Relaxed structures: Fm-3m K2SiF6(111) on P42/mnm SnO2(101)

2 cells of K2SiF6(111) on 2 of SnO2(101), with [10-1] along [10-1]; the film is strained by +2.5% and −1.8% in the plane and +0.0% along its normal. The learned potential PET-MAD placed the film on the substrate, for up to three pairs of terminations. DFT then relaxed up to 6 Å on each side of the interface, with the rest of the substrate held and the rest of the film rigid, and the same atoms of each slab alone.

The interface (48 F, 16 K, 56 O, 8 Si and 28 Sn atoms), relaxed in r2SCAN+rVV10:
156
Lattice="0 5.7317 0 -9.5039 0 0 0 0 50.4" pbc="T T F"
O -8.627 0.989 7.257
O -3.876 0.989 7.257
O -8.009 3.851 7.255
O -3.257 3.851 7.255
Sn -7.309 2.227 8.129
Sn -2.557 2.227 8.129
Sn -9.322 5.092 8.13
Sn -4.57 5.092 8.13
O -6.218 0.513 8.827
O -1.466 0.513 8.827
O -5.663 3.379 8.83
O -0.911 3.379 8.83
O -8.049 2.027 10.01
O -3.297 2.027 10.01
O -8.584 4.892 10.012
O -3.832 4.892 10.012
Sn -7.097 0.357 10.736
Sn -2.345 0.357 10.736
Sn -4.784 3.222 10.737
Sn -0.032 3.222 10.737
O -5.679 1.568 11.557
O -0.927 1.568 11.557
O -6.204 4.433 11.555
O -1.452 4.433 11.555
O -8.052 0.232 12.584
O -3.3 0.232 12.584
O -8.58 3.098 12.584
O -3.828 3.098 12.584
Sn -4.752 1.436 13.397
Sn 0 1.436 13.397
Sn -7.128 4.302 13.397
Sn -2.376 4.302 13.397
O -6.204 2.64 14.209
O -1.452 2.64 14.209
O -5.676 5.506 14.209
O -0.923 5.506 14.209
O -8.58 1.306 15.241
O -3.828 1.306 15.241
O -8.052 4.172 15.241
O -3.3 4.172 15.241
Sn -7.128 2.51 16.054
Sn -2.376 2.51 16.054
Sn -4.752 5.376 16.054
Sn 0 5.376 16.054
O -6.204 0.848 16.866
O -1.452 0.848 16.866
O -5.676 3.714 16.866
O -0.923 3.714 16.866
O -8.052 2.38 17.899
O -3.3 2.38 17.899
O -8.58 5.246 17.899
O -3.828 5.246 17.899
Sn -7.128 0.718 18.711
Sn -2.376 0.718 18.711
Sn -4.752 3.584 18.711
Sn 0 3.584 18.711
O -5.676 1.922 19.523
O -0.923 1.922 19.523
O -6.204 4.788 19.523
O -1.452 4.788 19.523
O -8.049 0.586 20.56
O -3.299 0.599 20.552
O -8.577 3.453 20.557
O -3.834 3.463 20.554
Sn -9.466 1.792 21.377
Sn -4.734 1.804 21.36
Sn -7.16 4.656 21.381
Sn -2.401 4.672 21.355
O -5.667 0.121 22.089
O -0.923 0.13 22.123
O -6.21 2.99 22.133
O -1.454 2.995 22.078
O -8.59 1.643 23.298
O -3.838 1.646 23.253
O -8.047 4.508 23.299
O -3.288 4.511 23.251
Sn -2.225 2.799 23.93
Sn -4.893 5.663 23.947
Sn -6.955 2.8 24.022
Sn -0.181 5.666 24.008
O -6.215 1.151 24.82
O -1.488 1.212 24.838
O -0.918 4.025 24.822
O -5.644 4.075 24.849
F -3.544 0.932 27.202
F -8.279 3.818 27.228
F -3.485 4.258 27.207
K -6.118 5.485 27.239
F -8.307 1.414 27.254
F -6.21 2.609 27.347
K -1.277 2.617 27.258
F -1.413 5.503 27.368
Si -7.623 2.619 28.24
Si -2.863 5.478 28.205
F -4.286 5.455 29.138
F -2.259 0.965 29.24
F -9.029 2.636 29.192
F -6.984 1.417 29.262
F -6.974 3.826 29.252
F -2.22 4.29 29.251
K -4.424 2.619 29.39
K -9.194 5.486 29.423
K -7.658 2.625 31.694
K -2.906 5.49 31.694
F -0.391 0.953 31.847
F -5.16 1.42 31.846
F -3.087 2.634 31.846
F -5.143 3.819 31.847
F -0.408 4.286 31.846
F -7.838 5.5 31.846
Si -4.464 2.622 32.831
Si -9.216 5.488 32.831
F -8.518 0.958 33.815
F -3.783 1.426 33.814
F -5.841 2.612 33.814
F -3.766 3.824 33.815
F -8.535 4.292 33.814
F -1.089 5.478 33.814
K -1.27 2.621 33.968
K -6.022 5.487 33.968
K -4.49 2.625 36.258
K -9.242 5.49 36.258
F -6.727 0.953 36.412
F -1.992 1.42 36.411
F -9.422 2.634 36.411
F -1.975 3.819 36.412
F -6.744 4.286 36.411
F -4.67 5.5 36.411
Si -1.296 2.622 37.395
Si -6.048 5.488 37.395
F -5.35 0.958 38.379
F -0.615 1.426 38.379
F -2.673 2.612 38.379
F -0.598 3.824 38.379
F -5.367 4.292 38.379
F -7.425 5.478 38.379
K -7.606 2.621 38.533
K -2.854 5.487 38.533
K -1.304 2.621 40.829
K -6.056 5.487 40.829
F -3.546 0.956 41.041
F -8.295 1.424 41.035
F -6.229 2.625 41.035
F -8.298 3.822 41.041
F -3.543 4.29 41.035
F -1.478 5.491 41.035
Si -7.605 2.622 42.031
Si -2.853 5.487 42.031
F -2.156 0.962 42.99
F -6.907 1.41 42.982
F -8.993 2.618 42.986
F -6.908 3.827 42.99
F -2.155 4.276 42.982
F -4.241 5.484 42.986
K -4.402 2.621 43.081
K -9.154 5.487 43.081

The strained slab of Fm-3m K2SiF6(111) alone (48 F, 16 K and 8 Si atoms), relaxed in r2SCAN+rVV10:
72
Lattice="0 5.7317 0 -9.5039 0 0 0 0 30.24" pbc="T T F"
K -1.32 2.624 7.176
K -6.072 5.49 7.176
F -3.568 0.97 7.264
F -8.319 1.415 7.263
F -6.232 2.626 7.261
F -8.32 3.836 7.264
F -3.567 4.281 7.263
F -1.48 5.492 7.261
Si -7.62 2.625 8.214
Si -2.868 5.491 8.215
F -2.176 0.958 9.212
F -6.927 1.425 9.209
F -8.995 2.624 9.214
F -6.927 3.824 9.211
F -2.175 4.29 9.209
F -4.244 5.489 9.214
K -4.414 2.624 9.403
K -9.166 5.49 9.403
K -7.612 2.628 11.7
K -2.861 5.494 11.7
F -0.345 0.957 11.853
F -5.114 1.423 11.852
F -3.041 2.638 11.852
F -5.098 3.823 11.853
F -0.362 4.289 11.852
F -7.793 5.504 11.852
Si -4.418 2.626 12.836
Si -9.17 5.492 12.836
F -8.472 0.962 13.821
F -3.738 1.429 13.82
F -5.796 2.616 13.82
F -3.72 3.828 13.821
F -8.489 4.295 13.82
F -1.044 5.482 13.82
K -1.225 2.625 13.974
K -5.977 5.491 13.974
K -4.444 2.628 16.264
K -9.196 5.494 16.264
F -6.681 0.957 16.417
F -1.946 1.423 16.417
F -9.377 2.638 16.417
F -1.929 3.823 16.417
F -6.698 4.289 16.417
F -4.625 5.504 16.417
Si -1.25 2.626 17.401
Si -6.002 5.492 17.401
F -5.304 0.962 18.385
F -0.57 1.429 18.384
F -2.628 2.616 18.384
F -0.552 3.828 18.385
F -5.322 4.295 18.384
F -7.38 5.482 18.384
K -7.561 2.625 18.539
K -2.809 5.491 18.539
K -1.258 2.625 20.835
K -6.01 5.49 20.835
F -3.5 0.96 21.047
F -8.25 1.428 21.04
F -6.184 2.629 21.041
F -8.252 3.826 21.047
F -3.498 4.294 21.04
F -1.432 5.495 21.041
Si -7.56 2.625 22.037
Si -2.808 5.491 22.037
F -2.11 0.965 22.995
F -6.861 1.414 22.988
F -8.947 2.621 22.992
F -6.862 3.831 22.995
F -2.109 4.279 22.988
F -4.195 5.487 22.992
K -4.356 2.624 23.087
K -9.108 5.49 23.087
